Relaxed structures: LaPbSbO6

Biaxial strain was applied to LaPbSbO6 in the (11-20) plane. Positive strain is tensile. Indices refer to the conventional cell of the ordered crystal (P312). The atoms and the rest of the lattice relaxed, so that the only stress is the imposed one.

LaPbSbO6 (P312), relaxed in SCAN (VASP):
{"group": "P312", "cell": {"a": 5.471, "c": 5.159}, "sites": [["La", "1f", "2/3", "1/3", 0.5], ["O", "6l", 0.0153, 0.3075, 0.22], ["Pb", "1c", "1/3", "2/3", 0], ["Sb", "1a", 0, 0, 0]]}

LaPbSbO6 (P312), -1% biaxial strain in the (11-20) plane, relaxed in r2SCAN (our DFT code):
{"group": "C2", "cell": {"a": 5.524, "b": 9.38, "c": 5.129, "beta": 90.36}, "sites": [["La", "2b", 0, 0.6664, 0.5], ["O", "4c", 0.1378, 0.1784, 0.22], ["O", "4c", 0.1653, 0.48, 0.2196], ["O", "4c", 0.2026, 0.842, 0.2204], ["Pb", "2a", 0, 0.9987, 0], ["Sb", "2a", 0, 0.334, 0]]}

LaPbSbO6 (P312), -1% biaxial strain in the (11-20) plane, relaxed in PBEsol (our DFT code):
{"group": "C2", "cell": {"a": 5.522, "b": 9.376, "c": 5.099, "beta": 90.35}, "sites": [["La", "2b", 0, 0.6665, 0.5], ["O", "4c", 0.1396, 0.1782, 0.2229], ["O", "4c", 0.1649, 0.481, 0.2224], ["O", "4c", 0.2015, 0.8412, 0.2233], ["Pb", "2a", 0, 0.9987, 0], ["Sb", "2a", 0, 0.334, 0]]}

LaPbSbO6 (P312), -1% biaxial strain in the (11-20) plane, relaxed in SCAN (VASP):
{"group": "C2", "cell": {"a": 5.525, "b": 9.381, "c": 5.107, "beta": 90.35}, "sites": [["La", "2b", 0, 0.6665, 0.5], ["O", "4c", 0.139, 0.1793, 0.2217], ["O", "4c", 0.1639, 0.4801, 0.2211], ["O", "4c", 0.2036, 0.841, 0.2222], ["Pb", "2a", 0, 0.9987, 0], ["Sb", "2a", 0, 0.334, 0]]}

LaPbSbO6 (P312), +1% biaxial strain in the (11-20) plane, relaxed in r2SCAN (our DFT code):
{"group": "C2", "cell": {"a": 5.416, "b": 9.569, "c": 5.232, "beta": 90.35}, "sites": [["La", "2b", 0, 0.3329, 0.5], ["O", "4c", 0.1367, 0.8209, 0.7827], ["O", "4c", 0.161, 0.5213, 0.7826], ["O", "4c", 0.1962, 0.1582, 0.7833], ["Pb", "2a", 0, 0.9988, 0], ["Sb", "2a", 0, 0.6674, 0]]}

LaPbSbO6 (P312), +1% biaxial strain in the (11-20) plane, relaxed in PBEsol (our DFT code):
{"group": "C2", "cell": {"a": 5.413, "b": 9.565, "c": 5.202, "beta": 90.34}, "sites": [["La", "2b", 0, 0.333, 0.5], ["O", "4c", 0.1386, 0.8212, 0.7799], ["O", "4c", 0.1603, 0.5202, 0.7797], ["O", "4c", 0.1949, 0.159, 0.7805], ["Pb", "2a", 0, 0.9988, 0], ["Sb", "2a", 0, 0.6674, 0]]}

LaPbSbO6 (P312), +1% biaxial strain in the (11-20) plane, relaxed in SCAN (VASP):
{"group": "C2", "cell": {"a": 5.417, "b": 9.57, "c": 5.211, "beta": 90.33}, "sites": [["La", "2b", 0, 0.333, 0.5], ["O", "4c", 0.1378, 0.8202, 0.7813], ["O", "4c", 0.159, 0.5212, 0.781], ["O", "4c", 0.1967, 0.1591, 0.7819], ["Pb", "2a", 0, 0.9988, 0], ["Sb", "2a", 0, 0.6673, 0]]}

LaPbSbO6 (P312), +2% biaxial strain in the (11-20) plane, relaxed in r2SCAN (our DFT code):
{"group": "C2", "cell": {"a": 5.363, "b": 9.664, "c": 5.284, "beta": 90.69}, "sites": [["La", "2b", 0, 0.3323, 0.5], ["O", "4c", 0.1359, 0.8207, 0.7838], ["O", "4c", 0.1589, 0.5218, 0.7838], ["O", "4c", 0.1929, 0.1585, 0.7851], ["Pb", "2a", 0, 0.9976, 0], ["Sb", "2a", 0, 0.6681, 0]]}

LaPbSbO6 (P312), +2% biaxial strain in the (11-20) plane, relaxed in PBEsol (our DFT code):
{"group": "C2", "cell": {"a": 5.358, "b": 9.66, "c": 5.253, "beta": 90.68}, "sites": [["La", "2b", 0, 0.3325, 0.5], ["O", "4c", 0.1377, 0.8209, 0.7809], ["O", "4c", 0.1581, 0.5208, 0.7809], ["O", "4c", 0.1915, 0.1593, 0.7823], ["Pb", "2a", 0, 0.9975, 0], ["Sb", "2a", 0, 0.6681, 0]]}

LaPbSbO6 (P312), +2% biaxial strain in the (11-20) plane, relaxed in SCAN (VASP):
{"group": "C2", "cell": {"a": 5.363, "b": 9.665, "c": 5.262, "beta": 90.66}, "sites": [["La", "2b", 0, 0.3323, 0.5], ["O", "4c", 0.1369, 0.8199, 0.7824], ["O", "4c", 0.1567, 0.5218, 0.7821], ["O", "4c", 0.1933, 0.1593, 0.7839], ["Pb", "2a", 0, 0.9976, 0], ["Sb", "2a", 0, 0.668, 0]]}

LaPbSbO6 (P312), +2% biaxial strain in the (11-20) plane, other dimensions held, relaxed in r2SCAN (our DFT code):
{"group": "C2", "cell": {"a": 5.47, "b": 9.664, "c": 5.284, "beta": 90.0}, "sites": [["La", "2b", 0, 0.6674, 0.5], ["O", "4c", 0.1379, 0.1793, 0.2148], ["O", "4c", 0.1621, 0.4787, 0.215], ["O", "4c", 0.1978, 0.8415, 0.2144], ["Pb", "2a", 0, 0.001, 0], ["Sb", "2a", 0, 0.3327, 0]]}

LaPbSbO6 (P312), +2% biaxial strain in the (11-20) plane, other dimensions held, relaxed in PBEsol (our DFT code):
{"group": "C2", "cell": {"a": 5.468, "b": 9.66, "c": 5.253, "beta": 90.0}, "sites": [["La", "2b", 0, 0.6672, 0.5], ["O", "4c", 0.1398, 0.179, 0.2177], ["O", "4c", 0.1613, 0.4798, 0.2179], ["O", "4c", 0.1964, 0.8406, 0.2172], ["Pb", "2a", 0, 0.001, 0], ["Sb", "2a", 0, 0.3327, 0]]}

LaPbSbO6 (P312), +2% biaxial strain in the (11-20) plane, other dimensions held, relaxed in SCAN (VASP):
{"group": "C2", "cell": {"a": 5.471, "b": 9.665, "c": 5.262, "beta": 90.0}, "sites": [["La", "2b", 0, 0.6674, 0.5], ["O", "4c", 0.1388, 0.18, 0.2162], ["O", "4c", 0.1602, 0.4788, 0.2165], ["O", "4c", 0.1982, 0.8406, 0.2156], ["Pb", "2a", 0, 0.001, 0], ["Sb", "2a", 0, 0.3327, 0]]}
